Relaxed crystal structures

Ta6Bi (P4/nmm), relaxed in r2SCAN+rVV10:
{"group": "P4/nmm", "origin": 2, "cell": {"a": 3.352, "c": 24.599}, "sites": [["Bi", "2c", 0.25, 0.25, 0.0665], ["Ta", "2c", 0.25, 0.25, 0.8558], ["Ta", "2c", 0.25, 0.25, 0.204], ["Ta", "2c", 0.25, 0.25, 0.7311], ["Ta", "2c", 0.25, 0.25, 0.3361], ["Ta", "2c", 0.25, 0.25, 0.5988], ["Ta", "2c", 0.25, 0.25, 0.4669]]}

Ta5WPb (P4/nmm), relaxed in r2SCAN+rVV10:
{"group": "P4/nmm", "origin": 2, "cell": {"a": 3.28, "c": 25.035}, "sites": [["Pb", "2c", 0.25, 0.25, 0.062], ["Ta", "2c", 0.25, 0.25, 0.8535], ["Ta", "2c", 0.25, 0.25, 0.2077], ["Ta", "2c", 0.25, 0.25, 0.728], ["Ta", "2c", 0.25, 0.25, 0.3413], ["W", "2c", 0.25, 0.25, 0.5966], ["Ta", "2c", 0.25, 0.25, 0.4656]]}

Ta9Bi (Pmmn), relaxed in r2SCAN+rVV10:
{"group": "Pmmn", "origin": 1, "cell": {"a": 3.303, "b": 4.63, "c": 25.954}, "sites": [["Bi", "2b", 0, 0.5, 0.0494], ["Ta", "2a", 0, 0, 0.1416], ["Ta", "2a", 0, 0, 0.8575], ["Ta", "2b", 0, 0.5, 0.2303], ["Ta", "2b", 0, 0.5, 0.7702], ["Ta", "2a", 0, 0, 0.3195], ["Ta", "2a", 0, 0, 0.68], ["Ta", "2b", 0, 0.5, 0.4102], ["Ta", "2b", 0, 0.5, 0.5898], ["Ta", "2a", 0, 0, 0.5001]]}

TiTa5S (P4/nmm), relaxed in r2SCAN+rVV10:
{"group": "P4/nmm", "origin": 2, "cell": {"a": 3.293, "c": 22.426}, "sites": [["S", "2c", 0.25, 0.25, 0.0556], ["Ti", "2c", 0.25, 0.25, 0.9072], ["Ta", "2c", 0.25, 0.25, 0.1713], ["Ta", "2c", 0.25, 0.25, 0.758], ["Ta", "2c", 0.25, 0.25, 0.3154], ["Ta", "2c", 0.25, 0.25, 0.6106], ["Ta", "2c", 0.25, 0.25, 0.4632]]}

Ta9P (P4/nmm), relaxed in r2SCAN+rVV10:
{"group": "P4/nmm", "origin": 2, "cell": {"a": 3.325, "c": 31.547}, "sites": [["P", "2c", 0.25, 0.25, 0.0297], ["Ta", "2c", 0.25, 0.25, 0.941], ["Ta", "2c", 0.25, 0.25, 0.1149], ["Ta", "2c", 0.25, 0.25, 0.8355], ["Ta", "2c", 0.25, 0.25, 0.2162], ["Ta", "2c", 0.25, 0.25, 0.7321], ["Ta", "2c", 0.25, 0.25, 0.3193], ["Ta", "2c", 0.25, 0.25, 0.6291], ["Ta", "2c", 0.25, 0.25, 0.4225], ["Ta", "2c", 0.25, 0.25, 0.5258]]}

Ta9Bi (C2/m), no spin, relaxed in r2SCAN+rVV10:
{"group": "C2/m", "cell": {"a": 10.428, "b": 3.364, "c": 22.097, "beta": 101.44}, "sites": [["Bi", "4i", 0.1538, 0, 0.0469], ["Ta", "4i", 0.8939, 0, 0.0991], ["Ta", "4i", 0.5999, 0, 0.1474], ["Ta", "4i", 0.3211, 0, 0.1895], ["Ta", "4i", 0.0367, 0, 0.2392], ["Ta", "4i", 0.7599, 0, 0.2853], ["Ta", "4i", 0.4806, 0, 0.3347], ["Ta", "4i", 0.1999, 0, 0.3807], ["Ta", "4i", 0.9195, 0, 0.4283], ["Ta", "4i", 0.6396, 0, 0.4764]]}

Ta7Nb2Bi (C2/m), relaxed in r2SCAN+rVV10:
{"group": "C2/m", "cell": {"a": 10.406, "b": 3.364, "c": 22.191, "beta": 101.86}, "sites": [["Bi", "4i", 0.1531, 0, 0.0481], ["Nb", "4i", 0.8929, 0, 0.0983], ["Nb", "4i", 0.5944, 0, 0.1469], ["Ta", "4i", 0.3159, 0, 0.19], ["Ta", "4i", 0.0332, 0, 0.2404], ["Ta", "4i", 0.7571, 0, 0.2863], ["Ta", "4i", 0.4779, 0, 0.3346], ["Ta", "4i", 0.1979, 0, 0.3809], ["Ta", "4i", 0.9187, 0, 0.4286], ["Ta", "4i", 0.6394, 0, 0.4766]]}
